Relaxed structures from a DFT study of the gas-phase ligand exchange HfI4 + Si2H6 → HfHI3 + SiH3SiH2I

They can include metastable forms and fragments. Learned potentials proposed many of the starting structures.

The products' complex (6 H, 1 Hf, 4 I and 2 Si atoms, singlet), relaxed in ωB97X-D3(BJ):
13
pbc="F F F"
Hf -1.058 -1.018 0.618
I 3.392 0.921 0.699
I -3.277 -1.87 -0.584
I -1.599 -1.31 3.205
I 1.021 -2.623 0.007
Si 0.97 1.049 0.595
H 0.559 2.408 0.985
H -1.25 0.834 0.472
H 0.552 0.043 1.633
Si 0.329 0.476 -1.562
H -0.805 -0.514 -1.534
H -0.244 1.708 -2.154
H 1.411 -0.105 -2.381
